Relaxed structures: Pm-3m BaMoO3(110) on Fm-3m LaH2(110)

1 cell of BaMoO3(110) on 1 of LaH2(110), with [001] along [1-10]; the film is strained by −0.9% and −0.9% in the plane and +0.8% along its normal. The learned potential PET-MAD placed the film on the substrate, for up to three pairs of terminations. DFT then relaxed up to 6 Å on each side of the interface, with the rest of the substrate held and the rest of the film rigid, and the same atoms of each slab alone.

The interface (5 Ba, 12 H, 6 La, 5 Mo and 15 O atoms), relaxed in r2SCAN+rVV10:
43
Lattice="3.9957 0 0 0 5.6508 0 0 0 38.4" pbc="T T F"
H 0.001 1.511 6.767
H 3.993 4.144 6.77
La 2.001 2.832 7.002
La 3.992 0.003 8.741
H 1.989 1.391 8.792
H 1.993 4.267 8.79
H 3.993 1.398 10.788
La 1.998 2.827 10.783
H 3.991 4.256 10.789
H 1.998 1.432 12.736
La 3.995 5.636 12.723
H 1.998 4.161 12.801
H 0.002 3.986 14.561
H 2.001 0.127 14.753
H 0.002 1.515 14.797
La 2 2.748 14.832
La 0.003 5.419 16.421
O 2.001 4.135 17.091
H 2.001 1.222 17.368
O 0.004 5.602 18.828
Mo 2.002 5.606 18.775
Ba 0.004 2.777 18.918
O 2.002 1.341 20.298
O 2.002 4.123 20.286
O 0.004 2.71 21.723
Mo 2.002 2.704 21.726
Ba 0.004 5.533 21.701
O 2.002 1.301 23.169
O 2.002 4.121 23.158
Ba 0.004 2.723 24.601
O 0.004 5.548 24.599
Mo 2.002 5.548 24.601
O 2.004 1.308 26.037
O 2 4.138 26.038
O 0.004 2.721 27.493
Mo 2.001 2.719 27.479
Ba 0.001 5.569 27.464
O 2.005 4.203 28.823
O 1.999 1.348 28.953
O 0.001 5.531 30.321
Ba 0 2.641 30.427
Mo 1.997 5.368 30.365
O 2.002 4.169 31.672

The strained slab of Pm-3m BaMoO3(110) alone (5 Ba, 5 Mo and 15 O atoms), relaxed in r2SCAN+rVV10:
25
Lattice="3.9957 0 0 0 5.6508 0 0 0 28" pbc="T T F"
O 2.005 4.038 6.975
Ba 0.007 2.57 8.12
Mo 2.005 5.304 8.248
O 0.007 5.43 8.259
O 2.005 1.239 9.628
O 2.005 4.119 9.829
O 0.007 2.602 11.095
Mo 2.005 2.586 11.098
Ba 0.007 5.439 11.128
O 2.005 1.195 12.542
O 2.005 4.021 12.597
Ba 0.007 2.639 13.996
O 0.007 5.465 13.995
Mo 2.005 5.465 13.996
O 2.007 1.224 15.432
O 2.003 4.055 15.434
O 0.007 2.638 16.889
Mo 2.004 2.635 16.874
Ba 0.004 5.486 16.859
O 2.008 4.12 18.218
O 2.002 1.264 18.348
O 0.004 5.447 19.716
Ba 0.003 2.558 19.822
Mo 2 5.284 19.76
O 2.005 4.085 21.067
